Relaxed surfaces of Sr3HfMgN4 (Pnna)

Miller indices refer to the conventional cell with roughly a = 6.1 Å, b = 10.7 Å, c = 9.8 Å. A slab's termination, or an adsorbate's site, needn't be the most stable one. Unless it was free, the lattice is the bulk crystal's, which may come from another functional.

A (001) slab (8 Hf, 8 Mg, 32 N and 24 Sr atoms), relaxed in r2SCAN+rVV10:
72
Lattice="6.1711 0 0 0 10.5013 0 0 0 33.4783" pbc="T T F"
Sr 2.395 3.73 7.858
Sr 0.691 6.772 7.858
Sr 1.543 0 8.209
N 3.562 1.573 8.344
N 5.694 8.928 8.344
N 0.077 4.373 8.664
N 3.008 6.128 8.664
Hf 4.628 0 9.134
Mg 5.23 2.654 9.328
Mg 4.027 7.847 9.328
Hf 4.628 5.251 9.647
N 6.147 0.958 10.164
N 3.11 9.543 10.164
N 3.881 3.754 10.775
N 5.375 6.748 10.775
Sr 1.543 5.251 10.922
Sr 2.369 1.705 11.055
Sr 0.717 8.796 11.055
Sr 5.432 1.685 12.554
Sr 3.825 8.816 12.554
Sr 4.628 5.251 12.917
N 0.771 3.749 13.017
N 2.314 6.752 13.017
N 3.08 0.921 13.406
N 0.006 9.58 13.406
Hf 1.543 5.251 14.155
Mg 2.183 2.621 14.284
Mg 0.903 7.88 14.284
Hf 1.543 0 14.452
N 3.085 4.313 15.163
N 0.001 6.188 15.163
N 0.8 1.498 15.61
N 2.285 9.003 15.61
Sr 4.628 0 15.732
Sr 5.437 3.556 15.989
Sr 3.82 6.945 15.989
Sr 2.351 3.556 17.489
Sr 0.734 6.945 17.489
Sr 1.543 0 17.746
N 3.886 1.498 17.868
N 5.371 9.003 17.868
N -0.001 4.313 18.316
N 3.086 6.188 18.316
Hf 4.628 0 19.026
Mg 5.268 2.621 19.194
Mg 3.989 7.88 19.194
Hf 4.628 5.251 19.324
N 6.165 0.921 20.072
N 3.091 9.58 20.072
N 3.857 3.749 20.461
N 5.4 6.752 20.461
Sr 1.543 5.251 20.561
Sr 2.346 1.685 20.924
Sr 0.739 8.816 20.924
Sr 5.455 1.705 22.423
Sr 3.802 8.796 22.423
Sr 4.628 5.251 22.556
N 0.796 3.754 22.703
N 2.29 6.748 22.703
N 3.061 0.958 23.314
N 0.024 9.543 23.314
Hf 1.543 5.251 23.832
Mg 2.144 2.654 24.15
Mg 0.941 7.847 24.15
Hf 1.543 0 24.345
N 3.163 4.373 24.814
N 6.094 6.128 24.814
N 0.477 1.573 25.134
N 2.609 8.928 25.134
Sr 4.628 0 25.27
Sr 5.481 3.73 25.62
Sr 3.776 6.772 25.62

A (101) slab (8 Hf, 8 Mg, 32 N and 24 Sr atoms), relaxed in r2SCAN+rVV10:
72
Lattice="10.5013 0 0 0 11.5711 0 0 0 25.3847" pbc="T T F"
Sr 3.412 3.35 7.927
Sr 1.838 9.135 7.927
Sr 10.35 4.417 8.321
Sr 5.402 10.203 8.321
N 4.387 1.195 8.437
N 0.864 6.981 8.437
N 8.978 2.438 8.918
N 6.774 8.223 8.918
Sr 7.033 4.203 9.125
Sr 8.719 9.989 9.125
N 4.342 5.351 9.29
N 0.909 11.136 9.29
Mg 2.687 0.751 9.552
N 1.602 2.795 9.623
Mg 2.564 6.537 9.552
N 3.649 8.581 9.623
Hf 0.039 1.451 9.756
Hf 5.212 7.237 9.756
Hf 5.351 1.142 10.236
Hf 10.401 6.928 10.236
N 8.9 5.538 10.263
N 6.852 11.323 10.263
Mg 7.977 1.649 10.632
Mg 7.775 7.435 10.632
N 6.248 2.814 11.062
N 9.503 8.6 11.062
Sr 3.652 3.82 11.189
Sr 1.599 9.606 11.189
N 3.778 0.59 11.444
N 1.473 6.375 11.444
N 9.761 1.392 11.719
N 5.991 7.178 11.719
Sr 10.456 4.088 11.88
Sr 5.296 9.873 11.88
Sr 6.891 4.86 12.464
Sr 8.861 10.646 12.464
Sr 1.64 0.926 12.921
Sr 3.611 6.711 12.921
Sr 5.205 1.698 13.505
Sr 0.045 7.483 13.505
N 4.511 4.393 13.666
N 0.74 10.179 13.666
N 9.028 5.196 13.941
N 6.724 10.981 13.941
Sr 8.902 1.965 14.195
Sr 6.85 7.751 14.195
N 0.998 2.971 14.323
N 4.253 8.757 14.323
Mg 2.726 4.136 14.752
Mg 2.524 9.922 14.752
N 3.649 0.248 15.122
Hf 0.101 4.643 15.148
N 1.601 6.034 15.122
Hf 5.15 10.429 15.148
Hf 5.289 4.334 15.629
Hf 10.463 10.12 15.629
N 6.853 2.99 15.762
Mg 7.937 5.034 15.833
N 8.899 8.776 15.762
Mg 7.815 10.82 15.833
N 9.592 0.435 16.095
N 6.16 6.221 16.095
Sr 1.783 1.582 16.259
Sr 3.468 7.368 16.259
N 3.728 3.348 16.467
N 1.523 9.133 16.467
N 9.638 4.59 16.948
N 6.114 10.376 16.948
Sr 5.099 1.368 17.064
Sr 0.152 7.154 17.064
Sr 8.663 2.436 17.458
Sr 7.089 8.222 17.458
